Relaxed structures: Pnnm OsP2(001) on Pnma LaYO3(110)

2 cells of OsP2(001) on 1 of LaYO3(110), with [010] along [001]; the film is strained by +2.6% and −0.5% in the plane and −0.2% along its normal. The learned potential PET-MAD placed the film on the substrate, for up to three pairs of terminations. DFT then relaxed up to 6 Å on each side of the interface, with the rest of the substrate held and the rest of the film rigid, and the same atoms of each slab alone.

The interface (16 La, 48 O, 32 Os, 64 P and 16 Y atoms), relaxed in r2SCAN+rVV10:
176
Lattice="5.8676 0 0 0 10.437 0 0 0 56" pbc="T T F"
La 0.001 0.406 6.538
O 3.73 0.076 6.944
O 0.98 8.805 6.861
O 5.114 2.582 7.223
Y 3.115 2.029 7.916
Y 0.057 7.206 7.953
O 1.216 0.8 8.465
La 2.731 9.196 8.696
O 2.197 3.803 8.804
O 4.95 5.612 9.116
O 1.75 7.033 9.177
La 0.004 3.44 9.269
O 5.052 8.65 9.286
O 4.035 1.315 9.703
Y 2.986 5.399 10.167
Y 5.862 0.146 10.332
O 1.8 9.455 10.888
O 0.74 2.078 11.24
La 0.102 7.219 11.294
O 4.045 3.841 11.461
O 1.202 5.166 11.597
La 3.013 1.761 11.784
O 3.699 6.891 11.805
O 4.741 10.002 12.122
Y 0 3.62 12.738
Y 2.934 8.839 12.738
O 1.126 7.676 13.355
O 2.17 0.339 13.678
La 2.841 5.522 13.728
O 4.741 2.061 13.909
O 1.808 3.412 14.038
La 5.774 10.388 14.219
O 5.104 5.134 14.269
O 4.06 8.234 14.592
Y 2.934 1.853 15.208
Y 0 7.071 15.208
O 1.808 5.908 15.825
O 0.764 9.008 16.148
La 0.093 3.754 16.198
O 4.06 0.294 16.379
O 1.126 1.644 16.508
O 3.697 3.366 16.739
La 3.027 8.621 16.689
O 4.741 6.466 17.061
Y 0 0.085 17.678
Y 2.934 5.303 17.678
O 1.126 4.141 18.295
O 2.17 7.24 18.617
La 2.841 1.986 18.667
O 4.741 8.963 18.849
O 1.808 10.313 18.978
O 5.104 1.599 19.209
La 5.774 6.853 19.159
O 4.06 4.698 19.531
Y 0 3.536 20.148
Y 2.934 8.754 20.148
O 1.776 2.379 20.783
O 0.782 5.441 21.15
La 0.073 0.185 21.16
O 4.161 7.202 21.252
O 1.149 8.542 21.473
La 3.069 5.167 21.617
O 3.653 10.281 21.642
O 4.728 2.869 21.944
Y 2.937 1.765 22.538
Y 0.025 6.999 22.736
O 1.125 0.565 23.265
O 4.698 5.354 23.636
La 2.808 9.008 23.601
O 2.037 6.741 23.741
O 2.346 3.592 23.912
La 5.809 3.227 24.03
O 5.004 8.578 24.04
O 4.058 1.081 24.341
Y 3.066 5.352 25.005
Y 5.759 10.331 25.153
O 0.617 1.857 25.764
O 1.97 9.727 25.862
La 2.777 1.937 26.097
O 4.52 3.734 26.062
P 5.239 3.821 27.572
Os 1.704 9.711 27.792
P 4.019 0.103 27.868
Os 1.637 4.664 27.879
P 5.421 8.935 27.983
P 3.738 5.445 28.06
P 0.939 1.07 29.158
Os 4.603 2.016 29.246
P 2.406 2.913 29.219
P 0.921 6.316 29.269
Os 4.597 7.206 29.292
P 2.4 8.087 29.278
P 3.854 0.283 30.698
P 5.33 3.725 30.704
Os 1.668 9.844 30.746
Os 1.64 4.582 30.787
P 3.844 5.426 30.782
P 5.339 8.995 30.761
P 0.919 1.141 32.184
Os 4.592 1.993 32.184
P 2.397 2.839 32.198
P 0.919 6.359 32.188
Os 4.592 7.219 32.179
P 2.399 8.08 32.184
P 3.858 0.244 33.645
P 5.322 3.747 33.643
Os 1.657 4.604 33.645
P 3.858 5.463 33.645
P 5.322 8.966 33.643
Os 1.657 9.822 33.645
P 0.927 1.129 35.106
Os 4.591 1.996 35.107
P 2.386 2.861 35.107
P 0.927 6.348 35.106
Os 4.591 7.215 35.107
P 2.386 8.079 35.107
P 3.858 0.244 36.569
P 5.322 3.747 36.568
Os 1.657 4.604 36.57
P 3.858 5.463 36.569
P 5.322 8.966 36.568
Os 1.657 9.822 36.57
P 0.927 1.129 38.03
Os 4.591 1.996 38.032
P 2.386 2.861 38.032
P 0.927 6.348 38.03
Os 4.591 7.215 38.032
P 2.386 8.079 38.032
P 3.858 0.244 39.494
P 5.322 3.747 39.492
Os 1.657 4.604 39.494
P 3.858 5.463 39.494
P 5.322 8.966 39.492
Os 1.657 9.822 39.494
P 0.927 1.129 40.955
Os 4.591 1.996 40.956
P 2.386 2.861 40.956
P 0.927 6.348 40.955
Os 4.591 7.215 40.956
P 2.386 8.079 40.956
P 3.858 0.244 42.418
P 5.322 3.747 42.417
Os 1.657 4.604 42.419
P 3.858 5.463 42.418
P 5.322 8.966 42.417
Os 1.657 9.822 42.419
P 0.927 1.129 43.879
Os 4.591 1.996 43.881
P 2.386 2.861 43.881
P 0.927 6.348 43.879
Os 4.591 7.215 43.881
P 2.386 8.079 43.881
P 3.869 0.246 45.318
P 5.313 3.741 45.317
Os 1.657 4.603 45.347
P 3.869 5.465 45.318
P 5.313 8.96 45.317
Os 1.657 9.822 45.347
Os 4.59 1.996 46.747
Os 4.59 7.214 46.747
P 0.914 1.146 46.765
P 2.394 2.844 46.767
P 0.914 6.364 46.765
P 2.394 8.062 46.767
Os 1.656 4.602 48.214
Os 1.656 9.82 48.214
P 3.863 0.254 48.271
P 5.318 3.735 48.269
P 3.863 5.472 48.271
P 5.318 8.954 48.269
P 0.872 1.202 49.55
Os 4.584 1.996 49.543
P 2.43 2.79 49.54
P 0.872 6.42 49.55
Os 4.584 7.214 49.543
P 2.43 8.009 49.54

The strained slab of Pnnm OsP2(001) alone (32 Os and 64 P atoms), relaxed in r2SCAN+rVV10:
96
Lattice="5.8676 0 0 0 10.437 0 0 0 35.84" pbc="T T F"
P 3.805 0.18 7.031
P 5.361 3.8 7.03
P 3.805 5.398 7.031
P 5.361 9.018 7.03
Os 1.649 4.599 7.085
Os 1.649 9.817 7.085
P 0.904 1.101 8.399
Os 4.583 1.99 8.423
P 2.395 2.878 8.399
P 0.904 6.32 8.399
Os 4.583 7.208 8.423
P 2.395 8.096 8.399
P 3.844 0.24 9.884
P 5.322 3.74 9.883
Os 1.649 4.599 9.915
P 3.844 5.459 9.884
P 5.322 8.959 9.883
Os 1.649 9.818 9.915
P 0.908 1.133 11.346
Os 4.583 1.99 11.335
P 2.39 2.847 11.347
P 0.908 6.351 11.346
Os 4.583 7.209 11.335
P 2.39 8.066 11.347
P 3.851 0.239 12.799
P 5.314 3.742 12.798
Os 1.649 4.599 12.8
P 3.851 5.458 12.799
P 5.314 8.961 12.798
Os 1.649 9.818 12.8
P 0.92 1.124 14.261
Os 4.584 1.991 14.262
P 2.379 2.856 14.262
P 0.92 6.343 14.261
Os 4.584 7.21 14.262
P 2.379 8.075 14.262
P 3.851 0.239 15.724
P 5.314 3.742 15.722
Os 1.649 4.599 15.725
P 3.851 5.458 15.724
P 5.314 8.961 15.722
Os 1.649 9.818 15.725
P 0.92 1.124 17.185
Os 4.584 1.991 17.186
P 2.379 2.856 17.186
P 0.92 6.343 17.185
Os 4.584 7.21 17.186
P 2.379 8.075 17.186
P 3.851 0.239 18.648
P 5.314 3.742 18.647
Os 1.649 4.599 18.649
P 3.851 5.458 18.648
P 5.314 8.961 18.647
Os 1.649 9.818 18.649
P 0.92 1.124 20.109
Os 4.584 1.991 20.111
P 2.379 2.856 20.111
P 0.92 6.343 20.109
Os 4.584 7.21 20.111
P 2.379 8.075 20.111
P 3.851 0.239 21.573
P 5.314 3.742 21.571
Os 1.649 4.599 21.573
P 3.851 5.458 21.573
P 5.314 8.961 21.571
Os 1.649 9.818 21.573
P 0.92 1.124 23.034
Os 4.584 1.991 23.035
P 2.379 2.856 23.035
P 0.92 6.343 23.034
Os 4.584 7.21 23.035
P 2.379 8.075 23.035
P 3.861 0.241 24.473
P 5.306 3.737 24.472
Os 1.65 4.598 24.502
P 3.861 5.46 24.473
P 5.306 8.955 24.472
Os 1.65 9.817 24.502
P 0.907 1.141 25.92
Os 4.582 1.991 25.902
P 2.387 2.839 25.921
P 0.907 6.359 25.92
Os 4.582 7.209 25.902
P 2.387 8.057 25.921
P 3.855 0.249 27.426
P 5.31 3.731 27.424
Os 1.649 4.597 27.369
P 3.855 5.467 27.426
P 5.31 8.949 27.424
Os 1.649 9.815 27.369
P 0.865 1.197 28.704
Os 4.577 1.991 28.697
P 2.423 2.785 28.694
P 0.865 6.415 28.704
Os 4.577 7.209 28.697
P 2.423 8.004 28.694
